Relaxed structures: P63/mmc Mg(10-10) on Cmcm FeAl6(001)

10 cells of Mg(10-10) on 7 of FeAl6(001), with [0001] along [1-30]; the film is strained by +3.1% and −2.9% in the plane and −0.3% along its normal. The learned potential PET-MAD placed the film on the substrate, for up to three pairs of terminations. DFT then relaxed up to 6 Å on each side of the interface, with the rest of the substrate held and the rest of the film rigid, and the same atoms of each slab alone.

The interface (Al126Fe21Mg100), relaxed in r2SCAN+rVV10:
247
Lattice="-9.0632 4.8275 0 -6.9462 -14.4825 0 0 0 38.4" pbc="T T F"
Al -12.396 -10.489 6.616
Al -7.52 -10.489 6.616
Al -11.707 -5.661 6.616
Al -6.83 -5.661 6.616
Al -11.017 -0.834 6.616
Al -6.14 -0.834 6.616
Al -1.264 -0.834 6.616
Al -15.022 -9.234 6.719
Al -10.145 -9.234 6.719
Al -5.269 -9.234 6.719
Al -9.455 -4.407 6.719
Al -4.579 -4.407 6.719
Al -8.765 0.421 6.719
Al -3.889 0.421 6.719
Al -8.56 -12.771 7.338
Al -12.747 -7.944 7.338
Al -7.87 -7.944 7.338
Al -12.057 -3.116 7.338
Al -7.181 -3.116 7.338
Al -2.304 -3.116 7.338
Al -6.491 1.711 7.338
Al -11.037 -11.989 8.643
Al -6.16 -11.989 8.643
Al -10.347 -7.161 8.643
Al -5.471 -7.161 8.643
Al -9.657 -2.334 8.643
Al -4.781 -2.334 8.643
Al -8.967 2.494 8.643
Fe -7.199 -14.326 8.861
Fe -11.386 -9.499 8.861
Fe -6.51 -9.499 8.861
Fe -10.696 -4.671 8.861
Fe -5.82 -4.671 8.861
Fe -10.006 0.156 8.861
Fe -5.13 0.156 8.861
Al -13.864 -10.233 8.977
Al -8.987 -10.233 8.977
Al -13.174 -5.405 8.977
Al -8.297 -5.405 8.977
Al -3.421 -5.405 8.977
Al -7.607 -0.578 8.977
Al -2.731 -0.578 8.977
Al -8.52 -12.782 10.048
Al -12.707 -7.955 10.048
Al -7.83 -7.955 10.048
Al -12.017 -3.127 10.048
Al -7.14 -3.127 10.048
Al -2.264 -3.127 10.048
Al -6.45 1.7 10.048
Al -12.089 -10.548 10.981
Al -7.212 -10.548 10.981
Al -15.134 -8.746 10.989
Al -10.258 -8.746 10.989
Al -5.381 -8.746 10.989
Al -11.399 -5.72 10.981
Al -6.522 -5.72 10.981
Al -9.568 -3.918 10.989
Al -4.691 -3.918 10.989
Al -10.709 -0.893 10.981
Al -5.832 -0.893 10.981
Al -0.956 -0.893 10.981
Al -8.878 0.909 10.989
Al -4.001 0.909 10.989
Al -9.656 -11.358 11.838
Al -13.843 -6.53 11.838
Al -8.966 -6.53 11.838
Al -4.09 -6.53 11.838
Al -8.276 -1.703 11.838
Al -3.4 -1.703 11.838
Al -7.586 3.125 11.838
Al -7.153 -12.197 13.152
Fe -10.973 -9.839 13.152
Fe -6.096 -9.839 13.152
Al -13.366 -9.127 13.152
Al -8.489 -9.127 13.152
Al -11.34 -7.37 13.152
Al -6.463 -7.37 13.152
Fe -10.283 -5.012 13.152
Fe -5.407 -5.012 13.152
Al -12.676 -4.299 13.152
Al -7.799 -4.299 13.152
Al -2.923 -4.299 13.152
Al -10.65 -2.542 13.152
Al -5.774 -2.542 13.152
Fe -9.593 -0.184 13.152
Fe -4.717 -0.184 13.152
Al -7.109 0.528 13.152
Al -2.233 0.528 13.152
Al -9.96 2.285 13.152
Al -5.084 2.285 13.152
Fe -8.903 4.643 13.152
Al -8.951 -6.558 14.444
Al -4.098 -6.545 14.45
Al -9.639 -11.343 14.46
Al -13.836 -6.516 14.463
Al -8.301 -1.727 14.461
Al -3.418 -1.699 14.484
Al -7.567 3.115 14.469
Al -12.11 -10.497 15.318
Al -15.041 -8.758 15.318
Al -5.332 -8.775 15.346
Al -9.459 -4.024 15.325
Al -4.553 -4.01 15.337
Al -10.775 -0.804 15.328
Al -5.906 -0.796 15.303
Al -0.965 -0.812 15.261
Al -8.732 0.818 15.309
Al -3.904 0.867 15.266
Al -7.258 -10.472 15.361
Al -10.192 -8.763 15.371
Al -11.425 -5.696 15.351
Al -6.559 -5.66 15.351
Al -8.424 -12.736 16.198
Al -12.644 -7.934 16.21
Al -11.944 -3.111 16.171
Al -7.027 -3.106 16.163
Al -2.142 -3.107 16.165
Al -7.797 -7.888 16.285
Al -6.355 1.742 16.27
Fe -4.947 0.161 17.317
Fe -7.108 -14.287 17.368
Al -10.831 -11.974 17.413
Al -13.801 -10.181 17.428
Fe -10.65 -4.621 17.422
Fe -5.686 -4.58 17.444
Al -9.538 -2.267 17.371
Al -2.567 -0.537 17.351
Fe -9.852 0.222 17.386
Al -8.835 2.568 17.39
Fe -11.377 -9.492 17.478
Fe -6.495 -9.429 17.496
Al -5.381 -7.078 17.524
Al -13.151 -5.304 17.515
Al -4.673 -2.255 17.464
Al -8.969 -10.085 17.568
Al -8.23 -5.326 17.564
Al -6.134 -11.904 17.654
Al -10.366 -7.085 17.706
Al -3.287 -5.257 17.698
Al -7.465 -0.439 17.659
Al -12.832 -7.994 18.815
Al -7.084 -3.071 18.771
Al -11.978 -3.034 18.788
Al -1.991 -3.022 18.793
Al -8.407 -12.889 18.868
Al -7.823 -7.857 18.929
Al -5.872 1.599 18.912
Mg -9.631 -3.944 19.796
Mg -9.897 -0.897 19.849
Mg -6.302 -5.741 19.897
Mg -3.75 -0.328 19.869
Mg -7.566 -10.386 19.994
Mg -11.813 -5.776 20.049
Mg -8.367 1.533 20.046
Mg -5.233 -8.778 20.114
Mg -4.571 -3.511 20.068
Mg -0.559 -0.7 20.122
Mg -13.1 -10.356 20.244
Mg -10.381 -8.759 20.159
Mg -10.289 -11.626 20.387
Mg -6.615 -0.921 20.561
Mg -14.954 -7.807 20.787
Mg -3.466 -6.347 21.113
Mg -8.969 -6.414 21.166
Mg -7.456 -3.541 21.511
Mg -1.965 -3.189 21.478
Mg -5.596 1.556 21.603
Mg -12.647 -8.25 22.69
Mg -6.8 -7.82 22.705
Mg -2.669 0.84 22.71
Mg -10.023 -2.459 22.793
Mg -4.346 -1.841 22.775
Mg -8.347 -10.679 22.854
Mg -11.311 -5.317 22.931
Mg -8.563 0.365 22.86
Mg -7.528 3.465 22.853
Mg -5.39 -4.948 22.957
Mg -5.282 -10.482 23.349
Mg -11.327 -10.949 23.618
Mg -6.682 -13.252 23.793
Mg -9.787 -8.028 23.761
Mg -3.931 -7.634 23.855
Mg -8.396 -5.157 23.909
Mg -2.522 -4.728 23.907
Mg -1.25 -1.725 23.911
Mg -7.1 -2.192 23.988
Mg -5.691 0.604 24.129
Mg -8.971 -12.134 25.68
Mg -13.503 -9.721 25.68
Mg -7.582 -9.238 25.68
Mg -12.114 -6.824 25.68
Mg -6.193 -6.341 25.68
Mg -10.725 -3.928 25.68
Mg -4.804 -3.445 25.68
Mg -9.335 -1.031 25.68
Mg -3.414 -0.548 25.68
Mg -7.946 1.865 25.68
Mg -6.011 -11.893 26.584
Mg -10.543 -9.479 26.584
Mg -4.622 -8.996 26.584
Mg -9.153 -6.583 26.584
Mg -3.232 -6.1 26.584
Mg -7.764 -3.686 26.584
Mg -1.843 -3.204 26.584
Mg -6.375 -0.79 26.584
Mg -0.454 -0.307 26.584
Mg -4.986 2.107 26.584
Mg -8.274 -10.685 28.437
Mg -12.806 -8.272 28.437
Mg -6.885 -7.789 28.437
Mg -11.417 -5.375 28.437
Mg -5.496 -4.893 28.437
Mg -10.027 -2.479 28.437
Mg -4.107 -1.996 28.437
Mg -8.638 0.418 28.437
Mg -2.717 0.9 28.437
Mg -7.249 3.314 28.437
Mg -6.705 -13.343 29.279
Mg -11.237 -10.929 29.279
Mg -5.316 -10.447 29.279
Mg -9.847 -8.033 29.279
Mg -3.926 -7.55 29.279
Mg -8.458 -5.136 29.279
Mg -2.537 -4.654 29.279
Mg -7.069 -2.24 29.279
Mg -1.148 -1.757 29.279
Mg -5.68 0.657 29.279
Mg -8.97 -12.139 31.197
Mg -13.501 -9.725 31.197
Mg -7.58 -9.242 31.197
Mg -12.112 -6.828 31.197
Mg -6.191 -6.346 31.197
Mg -10.723 -3.932 31.197
Mg -4.802 -3.449 31.197
Mg -9.334 -1.035 31.197
Mg -3.413 -0.552 31.197
Mg -7.944 1.861 31.197
Mg -6.009 -11.898 31.963
Mg -10.54 -9.484 31.963
Mg -4.619 -9.002 31.963
Mg -9.151 -6.588 31.963
Mg -3.23 -6.105 31.963
Mg -7.762 -3.691 31.963
Mg -1.841 -3.209 31.963
Mg -6.373 -0.795 31.963
Mg -0.452 -0.312 31.963
Mg -4.983 2.102 31.963

The strained slab of P63/mmc Mg(10-10) alone (Mg100), relaxed in r2SCAN+rVV10:
100
Lattice="-9.0632 4.8275 0 -6.9462 -14.4825 0 0 0 25.6" pbc="T T F"
Mg -8.958 -12.125 6.975
Mg -13.485 -9.717 6.977
Mg -7.569 -9.23 6.974
Mg -12.099 -6.816 6.978
Mg -6.179 -6.333 6.979
Mg -10.71 -3.92 6.976
Mg -4.789 -3.434 6.978
Mg -9.322 -1.022 6.977
Mg -3.399 -0.541 6.973
Mg -7.931 1.873 6.982
Mg -5.999 -11.88 7.734
Mg -10.527 -9.467 7.739
Mg -4.609 -8.986 7.734
Mg -9.138 -6.574 7.738
Mg -3.22 -6.09 7.734
Mg -7.752 -3.676 7.735
Mg -1.831 -3.195 7.73
Mg -6.362 -0.779 7.736
Mg -0.441 -0.296 7.73
Mg -4.971 2.114 7.739
Mg -8.266 -10.676 9.657
Mg -12.801 -8.259 9.656
Mg -6.886 -7.777 9.656
Mg -11.412 -5.362 9.658
Mg -5.492 -4.878 9.655
Mg -10.023 -2.467 9.657
Mg -4.101 -1.982 9.657
Mg -8.633 0.429 9.659
Mg -2.713 0.912 9.657
Mg -7.241 3.326 9.661
Mg -6.699 -13.325 10.492
Mg -11.229 -10.91 10.493
Mg -5.309 -10.428 10.492
Mg -9.843 -8.014 10.494
Mg -3.925 -7.53 10.492
Mg -8.453 -5.117 10.494
Mg -2.534 -4.635 10.491
Mg -7.063 -2.221 10.492
Mg -1.141 -1.739 10.488
Mg -5.674 0.674 10.495
Mg -8.971 -12.121 12.344
Mg -13.502 -9.707 12.344
Mg -7.581 -9.225 12.344
Mg -12.113 -6.811 12.344
Mg -6.192 -6.328 12.344
Mg -10.724 -3.914 12.344
Mg -4.803 -3.432 12.344
Mg -9.335 -1.018 12.344
Mg -3.414 -0.535 12.344
Mg -7.945 1.879 12.344
Mg -6.01 -11.88 13.248
Mg -10.542 -9.466 13.248
Mg -4.621 -8.983 13.248
Mg -9.153 -6.57 13.248
Mg -3.232 -6.087 13.248
Mg -7.763 -3.673 13.248
Mg -1.843 -3.19 13.248
Mg -6.374 -0.777 13.248
Mg -0.453 -0.294 13.248
Mg -4.985 2.12 13.248
Mg -8.274 -10.672 15.101
Mg -12.805 -8.258 15.101
Mg -6.884 -7.776 15.101
Mg -11.416 -5.362 15.101
Mg -5.495 -4.879 15.101
Mg -10.027 -2.466 15.101
Mg -4.106 -1.983 15.101
Mg -8.637 0.431 15.101
Mg -2.717 0.914 15.101
Mg -7.248 3.328 15.101
Mg -6.704 -13.33 15.943
Mg -11.236 -10.916 15.943
Mg -5.315 -10.433 15.943
Mg -9.847 -8.02 15.943
Mg -3.926 -7.537 15.943
Mg -8.457 -5.123 15.943
Mg -2.537 -4.64 15.943
Mg -7.068 -2.227 15.943
Mg -1.147 -1.744 15.943
Mg -5.679 0.67 15.943
Mg -8.969 -12.125 17.86
Mg -13.5 -9.711 17.86
Mg -7.58 -9.229 17.86
Mg -12.111 -6.815 17.86
Mg -6.19 -6.332 17.86
Mg -10.722 -3.918 17.86
Mg -4.801 -3.436 17.86
Mg -9.333 -1.022 17.86
Mg -3.412 -0.539 17.86
Mg -7.943 1.875 17.86
Mg -6.008 -11.885 18.627
Mg -10.54 -9.471 18.627
Mg -4.619 -8.988 18.627
Mg -9.15 -6.574 18.627
Mg -3.23 -6.092 18.627
Mg -7.761 -3.678 18.627
Mg -1.84 -3.195 18.627
Mg -6.372 -0.781 18.627
Mg -0.451 -0.299 18.627
Mg -4.983 2.115 18.627

The interface (Al126Fe21Mg100), relaxed in r2SCAN+rVV10:
247
Lattice="-9.0632 4.8275 0 -6.9462 -14.4825 0 0 0 40.32" pbc="T T F"
Al -8.405 -12.806 7.398
Al -12.592 -7.979 7.398
Al -7.715 -7.979 7.398
Al -11.902 -3.151 7.398
Al -7.025 -3.151 7.398
Al -2.149 -3.151 7.398
Al -6.335 1.676 7.398
Al -10.908 -11.968 8.573
Al -6.031 -11.968 8.573
Al -13.755 -10.211 8.581
Al -8.879 -10.211 8.581
Al -10.218 -7.141 8.573
Al -5.341 -7.141 8.573
Al -13.065 -5.384 8.581
Al -8.189 -5.384 8.581
Al -3.312 -5.384 8.581
Al -9.528 -2.313 8.573
Al -4.651 -2.313 8.573
Al -7.499 -0.556 8.581
Al -2.622 -0.556 8.581
Al -8.838 2.514 8.573
Fe -7.115 -14.287 8.783
Fe -11.302 -9.459 8.783
Fe -6.426 -9.459 8.783
Fe -10.612 -4.632 8.783
Fe -5.736 -4.632 8.783
Fe -9.922 0.196 8.783
Fe -5.046 0.196 8.783
Al -8.423 -12.781 10.017
Al -12.609 -7.954 10.017
Al -7.733 -7.954 10.017
Al -11.919 -3.126 10.017
Al -7.043 -3.126 10.017
Al -2.166 -3.126 10.017
Al -6.353 1.702 10.017
Al -12.118 -10.496 10.831
Al -7.241 -10.496 10.831
Al -15.04 -8.797 10.83
Al -10.164 -8.797 10.83
Al -5.287 -8.797 10.83
Al -11.428 -5.668 10.831
Al -6.552 -5.668 10.831
Al -9.474 -3.97 10.83
Al -4.597 -3.97 10.83
Al -10.738 -0.841 10.831
Al -5.862 -0.841 10.831
Al -0.985 -0.841 10.831
Al -8.784 0.858 10.83
Al -3.907 0.858 10.83
Al -9.669 -11.343 11.676
Al -13.856 -6.516 11.676
Al -8.979 -6.516 11.676
Al -4.102 -6.516 11.676
Al -8.289 -1.688 11.676
Al -3.413 -1.688 11.676
Al -7.599 3.139 11.676
Al -7.153 -12.197 12.993
Fe -10.973 -9.839 12.993
Fe -6.096 -9.839 12.993
Al -13.366 -9.127 12.993
Al -8.489 -9.127 12.993
Al -11.34 -7.37 12.993
Al -6.463 -7.37 12.993
Fe -10.283 -5.012 12.993
Fe -5.407 -5.012 12.993
Al -12.676 -4.299 12.993
Al -7.799 -4.299 12.993
Al -2.923 -4.299 12.993
Al -10.65 -2.542 12.993
Al -5.774 -2.542 12.993
Fe -9.593 -0.184 12.993
Fe -4.717 -0.184 12.993
Al -7.109 0.528 12.993
Al -2.233 0.528 12.993
Al -9.96 2.285 12.993
Al -5.084 2.285 12.993
Fe -8.903 4.643 12.993
Al -9.656 -11.358 14.306
Al -13.843 -6.53 14.306
Al -8.966 -6.53 14.306
Al -4.09 -6.53 14.306
Al -8.276 -1.703 14.306
Al -3.4 -1.703 14.306
Al -7.586 3.125 14.306
Al -5.293 -8.775 15.148
Al -6.534 -5.679 15.126
Al -4.599 -3.974 15.142
Al -12.142 -10.46 15.171
Al -7.256 -10.475 15.154
Al -15.005 -8.823 15.178
Al -10.139 -8.825 15.155
Al -11.42 -5.65 15.161
Al -9.504 -3.92 15.175
Al -10.738 -0.847 15.183
Al -5.874 -0.827 15.156
Al -1.028 -0.77 15.176
Al -8.76 0.821 15.156
Al -3.832 0.799 15.176
Al -2.161 -3.079 16.045
Al -6.306 1.696 15.961
Al -8.407 -12.728 16.126
Al -12.612 -7.919 16.095
Al -7.753 -7.919 16.073
Al -11.933 -3.091 16.103
Al -7.072 -3.071 16.073
Al -8.199 -5.315 17.143
Al -8.811 2.599 17.145
Al -10.879 -11.946 17.207
Al -10.235 -7.129 17.218
Al -13.086 -5.335 17.248
Al -4.655 -2.258 17.2
Al -6.007 -11.938 17.252
Fe -6.401 -9.461 17.282
Al -5.367 -7.079 17.315
Al -3.344 -5.28 17.306
Fe -5.78 -4.628 17.277
Fe -9.93 0.24 17.32
Fe -5.014 0.178 17.321
Fe -7.045 -14.251 17.38
Al -8.869 -10.156 17.386
Fe -11.253 -9.443 17.351
Fe -10.6 -4.639 17.39
Al -7.527 -0.505 17.388
Al -13.713 -10.108 17.464
Al -9.594 -2.261 17.453
Al -2.581 -0.461 17.513
Al -6.421 1.75 18.539
Al -2.261 -2.945 18.715
Al -8.489 -12.771 18.823
Al -7.671 -8.007 18.781
Al -12.583 -7.849 18.797
Al -7.293 -3.067 18.757
Al -11.925 -2.857 18.766
Al -4.712 -3.894 19.312
Al -11.82 -10.747 19.422
Al -7.031 -10.579 19.386
Al -5.122 -8.771 19.416
Al -9.309 -5.983 19.443
Al -6.672 -5.634 19.424
Al -5.653 -1.038 19.448
Al -8.812 1.126 19.368
Al -10.111 -8.691 19.524
Al -11.837 -5.35 19.537
Al -10.77 -0.65 19.549
Al -4.037 1.072 19.54
Al -9.55 3.781 19.5
Al -14.981 -8.525 19.594
Mg -9.616 -3.445 20.699
Mg -8.034 -0.833 21.166
Mg -6.824 2.355 21.204
Mg -4.687 -6.147 21.273
Mg -2.331 -0.174 21.419
Mg -3.409 -3.123 21.487
Mg -7.874 -11.893 21.588
Mg -12.505 -9.205 21.561
Mg -13.946 -6.544 21.599
Mg -6.611 -8.803 21.667
Mg -10.845 -6.673 21.679
Mg -6.416 -3.413 21.767
Mg -10.865 -11.981 22.131
Mg -7.899 -6.084 22.117
Mg -12.433 -3.894 22.059
Mg -9.655 1.946 22.067
Mg -15.432 -9.653 22.223
Mg -5.186 -0.372 22.186
Mg -9.433 -9.261 22.254
Mg -10.961 -1.018 22.323
Mg -8.702 -2.267 23.854
Mg -13.06 -10.866 24.05
Mg -4.265 -4.588 24.024
Mg -7.464 0.732 23.952
Mg -8.557 -13.266 24.124
Mg -7.08 -10.388 24.13
Mg -5.604 -7.416 24.069
Mg -10.165 -4.989 24.054
Mg -2.887 -1.675 24.055
Mg -11.633 -7.954 24.179
Mg -14.585 -8.17 24.832
Mg -8.613 -7.682 24.847
Mg -13.157 -5.296 24.803
Mg -10.064 -10.615 24.942
Mg -7.208 -4.801 24.886
Mg -11.732 -2.419 24.942
Mg -5.846 -1.932 24.87
Mg -10.375 0.487 24.926
Mg -4.527 0.971 24.933
Mg -9.016 3.375 24.941
Mg -7.759 -11.816 26.787
Mg -12.29 -9.403 26.787
Mg -6.37 -8.92 26.787
Mg -10.901 -6.506 26.787
Mg -4.98 -6.024 26.787
Mg -9.512 -3.61 26.787
Mg -3.591 -3.127 26.787
Mg -8.123 -0.713 26.787
Mg -2.202 -0.23 26.787
Mg -6.734 2.183 26.787
Mg -10.719 -12.058 27.692
Mg -15.251 -9.644 27.692
Mg -9.33 -9.161 27.692
Mg -13.862 -6.748 27.692
Mg -7.941 -6.265 27.692
Mg -12.472 -3.851 27.692
Mg -6.552 -3.368 27.692
Mg -11.083 -0.955 27.692
Mg -5.162 -0.472 27.692
Mg -9.694 1.942 27.692
Mg -8.451 -13.264 29.544
Mg -12.983 -10.85 29.544
Mg -7.062 -10.368 29.544
Mg -11.593 -7.954 29.544
Mg -5.673 -7.471 29.544
Mg -10.204 -5.057 29.544
Mg -4.283 -4.575 29.544
Mg -8.815 -2.161 29.544
Mg -2.894 -1.678 29.544
Mg -7.426 0.736 29.544
Mg -10.024 -10.611 30.387
Mg -14.556 -8.198 30.387
Mg -8.635 -7.715 30.387
Mg -13.166 -5.301 30.387
Mg -7.246 -4.819 30.387
Mg -11.777 -2.405 30.387
Mg -5.856 -1.922 30.387
Mg -10.388 0.492 30.387
Mg -4.467 0.975 30.387
Mg -8.999 3.388 30.387
Mg -7.757 -11.821 32.304
Mg -12.289 -9.407 32.304
Mg -6.368 -8.924 32.304
Mg -10.899 -6.51 32.304
Mg -4.979 -6.028 32.304
Mg -9.51 -3.614 32.304
Mg -3.589 -3.131 32.304
Mg -8.121 -0.717 32.304
Mg -2.2 -0.235 32.304
Mg -6.732 2.179 32.304
Mg -10.717 -12.063 33.07
Mg -15.249 -9.649 33.07
Mg -9.328 -9.166 33.07
Mg -13.859 -6.753 33.07
Mg -7.939 -6.27 33.07
Mg -12.47 -3.856 33.07
Mg -6.549 -3.373 33.07
Mg -11.081 -0.96 33.07
Mg -5.16 -0.477 33.07
Mg -9.692 1.937 33.07

The interface (Al126Fe21Mg100), relaxed in r2SCAN+rVV10:
247
Lattice="-9.0632 4.8275 0 -6.9462 -14.4825 0 0 0 38.4" pbc="T T F"
Al -11.072 -11.941 6.728
Al -6.196 -11.941 6.728
Al -13.758 -10.032 6.727
Al -8.882 -10.032 6.727
Al -10.383 -7.114 6.728
Al -5.506 -7.114 6.728
Al -13.069 -5.204 6.727
Al -8.192 -5.204 6.727
Al -3.315 -5.204 6.727
Al -9.693 -2.287 6.728
Al -4.816 -2.287 6.728
Al -7.502 -0.377 6.727
Al -2.626 -0.377 6.727
Al -9.003 2.541 6.728
Fe -7.082 -14.326 6.982
Fe -11.268 -9.499 6.982
Fe -6.392 -9.499 6.982
Fe -10.579 -4.671 6.982
Fe -5.702 -4.671 6.982
Fe -9.889 0.156 6.982
Fe -5.012 0.156 6.982
Al -8.496 -12.692 7.837
Al -12.682 -7.865 7.837
Al -7.806 -7.865 7.837
Al -11.992 -3.037 7.837
Al -7.116 -3.037 7.837
Al -2.239 -3.037 7.837
Al -6.426 1.79 7.837
Al -12.143 -10.448 8.973
Al -7.267 -10.448 8.973
Al -15.083 -8.768 8.973
Al -10.207 -8.768 8.973
Al -5.33 -8.768 8.973
Al -11.453 -5.621 8.973
Al -6.577 -5.621 8.973
Al -9.517 -3.941 8.973
Al -4.64 -3.941 8.973
Al -10.764 -0.793 8.973
Al -5.887 -0.793 8.973
Al -1.01 -0.793 8.973
Al -8.827 0.887 8.973
Al -3.951 0.887 8.973
Al -9.667 -11.347 9.747
Al -13.853 -6.519 9.747
Al -8.977 -6.519 9.747
Al -4.1 -6.519 9.747
Al -8.287 -1.692 9.747
Al -3.41 -1.692 9.747
Al -7.597 3.136 9.747
Al -7.162 -12.189 11.108
Fe -10.975 -9.838 11.142
Fe -6.098 -9.838 11.142
Al -13.376 -9.116 11.108
Al -8.5 -9.116 11.108
Al -11.348 -7.362 11.108
Al -6.472 -7.362 11.108
Fe -10.285 -5.011 11.142
Fe -5.409 -5.011 11.142
Al -12.687 -4.289 11.108
Al -7.81 -4.289 11.108
Al -2.933 -4.289 11.108
Al -10.658 -2.534 11.108
Al -5.782 -2.534 11.108
Fe -9.595 -0.183 11.142
Fe -4.719 -0.183 11.142
Al -7.12 0.539 11.108
Al -2.244 0.539 11.108
Al -9.969 2.293 11.108
Al -5.092 2.293 11.108
Fe -8.905 4.644 11.142
Al -9.656 -11.358 12.412
Al -13.843 -6.53 12.412
Al -8.966 -6.53 12.412
Al -4.09 -6.53 12.412
Al -8.276 -1.703 12.412
Al -3.4 -1.703 12.412
Al -7.586 3.125 12.412
Al -7.25 -10.452 13.232
Al -10.155 -8.828 13.233
Al -12.159 -10.441 13.269
Al -15.02 -8.825 13.265
Al -5.238 -8.836 13.281
Al -6.547 -5.654 13.293
Al -11.453 -5.642 13.289
Al -9.448 -3.993 13.308
Al -4.574 -3.973 13.316
Al -5.835 -0.853 13.253
Al -0.992 -0.86 13.298
Al -10.743 -0.811 13.302
Al -3.917 0.848 13.258
Al -8.83 0.91 13.3
Al -8.437 -12.77 14.087
Al -7.717 -7.917 14.138
Al -11.908 -3.12 14.128
Al -7.027 -3.13 14.133
Al -12.653 -7.885 14.24
Al -6.403 1.768 14.179
Al -2.207 -3.064 14.273
Al -10.185 -7.143 15.22
Al -7.502 -0.503 15.248
Al -10.935 -11.917 15.303
Al -6.088 -11.849 15.263
Al -8.862 -10.165 15.346
Al -5.336 -7.124 15.326
Fe -7.139 -14.241 15.396
Fe -11.274 -9.445 15.397
Fe -6.394 -9.424 15.43
Al -8.194 -5.308 15.448
Al -3.326 -5.295 15.437
Al -9.595 -2.254 15.398
Al -4.694 -2.256 15.44
Fe -5.08 0.25 15.395
Al -13.78 -10.131 15.498
Fe -10.601 -4.634 15.521
Al -2.683 -0.471 15.501
Al -8.927 2.584 15.522
Al -13.05 -5.339 15.563
Fe -5.753 -4.627 15.636
Fe -9.939 0.206 15.588
Al -8.515 -12.727 16.726
Al -12.027 -2.975 16.707
Al -7.233 -2.958 16.723
Al -7.613 -7.792 16.79
Al -6.593 1.716 16.849
Al -12.314 -7.836 16.9
Al -2.294 -3.062 16.953
Al -15.037 -8.553 17.396
Al -11.904 -10.587 17.485
Al -7.196 -10.551 17.54
Al -9.879 -8.935 17.516
Al -5.848 -0.833 17.503
Al -9.693 -6.219 17.596
Al -0.887 -0.751 17.626
Al -5.267 -8.81 17.655
Al -4.715 -6.03 17.727
Al -8.49 -0.76 17.683
Al -4.1 1.222 17.653
Al -9.629 -3.49 17.795
Al -11.021 -0.815 17.817
Al -4.944 -3.401 18
Al -7.228 -5.256 18.08
Al -11.872 -4.99 18.333
Al -8.951 1.722 18.335
Al -3.437 -1.156 18.445
Al -9.485 -11.369 18.738
Al -13.768 -6.752 18.734
Al -7.298 3.822 18.674
Mg -11.079 -7.855 19.822
Mg -7.935 -7.738 19.752
Mg -7.608 -2.487 19.755
Mg -6.467 0.707 19.799
Mg -7.462 -13.316 19.881
Mg -3.32 -4.634 20.042
Mg -4.776 -7.599 20.175
Mg -9.391 -5.123 20.169
Mg -11.948 -10.971 20.282
Mg -6.399 -10.201 20.304
Mg -1.673 -1.895 20.312
Mg -10.829 -2.561 20.513
Mg -9.394 0.141 20.695
Mg -6.25 -4.989 20.807
Mg -3.425 0.887 20.765
Mg -4.784 -2.017 20.855
Mg -13.755 -8.456 21.053
Mg -12.444 -5.435 21.099
Mg -9.14 -10.397 21.243
Mg -7.969 3.082 21.204
Mg -7.111 -0.844 22.617
Mg -9.928 -6.725 22.68
Mg -8.537 -3.684 22.694
Mg -6.826 -11.909 22.829
Mg -3.981 -6.146 22.765
Mg -2.586 -3.306 22.826
Mg -1.198 -0.28 22.794
Mg -5.698 1.955 22.824
Mg -11.414 -9.458 22.88
Mg -5.473 -8.959 22.887
Mg -6.995 -6.353 23.615
Mg -11.481 -3.961 23.629
Mg -5.582 -3.486 23.631
Mg -10.094 -1.119 23.607
Mg -9.758 -12.165 23.713
Mg -12.912 -6.856 23.745
Mg -4.163 -0.632 23.65
Mg -8.724 1.735 23.731
Mg -14.3 -9.81 23.78
Mg -8.367 -9.218 23.802
Mg -7.481 -13.387 25.557
Mg -12.013 -10.973 25.557
Mg -6.092 -10.49 25.557
Mg -10.623 -8.076 25.557
Mg -4.703 -7.594 25.557
Mg -9.234 -5.18 25.557
Mg -3.313 -4.697 25.557
Mg -7.845 -2.283 25.557
Mg -1.924 -1.801 25.557
Mg -6.456 0.613 25.557
Mg -9.052 -10.732 26.462
Mg -13.584 -8.318 26.462
Mg -7.663 -7.835 26.462
Mg -12.195 -5.421 26.462
Mg -6.274 -4.939 26.462
Mg -10.805 -2.525 26.462
Mg -4.885 -2.042 26.462
Mg -9.416 0.372 26.462
Mg -3.495 0.855 26.462
Mg -8.027 3.268 26.462
Mg -6.784 -11.938 28.314
Mg -11.316 -9.524 28.314
Mg -5.395 -9.041 28.314
Mg -9.926 -6.628 28.314
Mg -4.005 -6.145 28.314
Mg -8.537 -3.731 28.314
Mg -2.616 -3.248 28.314
Mg -7.148 -0.834 28.314
Mg -1.227 -0.352 28.314
Mg -5.759 2.062 28.314
Mg -9.746 -12.182 29.156
Mg -14.278 -9.768 29.156
Mg -8.357 -9.285 29.156
Mg -12.889 -6.871 29.156
Mg -6.968 -6.389 29.156
Mg -11.499 -3.975 29.156
Mg -5.579 -3.492 29.156
Mg -10.11 -1.078 29.156
Mg -4.189 -0.596 29.156
Mg -8.721 1.818 29.156
Mg -7.479 -13.391 31.074
Mg -12.011 -10.977 31.074
Mg -6.09 -10.494 31.074
Mg -10.622 -8.08 31.074
Mg -4.701 -7.598 31.074
Mg -9.232 -5.184 31.074
Mg -3.312 -4.701 31.074
Mg -7.843 -2.287 31.074
Mg -1.922 -1.805 31.074
Mg -6.454 0.609 31.074
Mg -9.05 -10.736 31.84
Mg -13.582 -8.323 31.84
Mg -7.661 -7.84 31.84
Mg -12.192 -5.426 31.84
Mg -6.271 -4.943 31.84
Mg -10.803 -2.53 31.84
Mg -4.882 -2.047 31.84
Mg -9.414 0.367 31.84
Mg -3.493 0.85 31.84
Mg -8.025 3.263 31.84
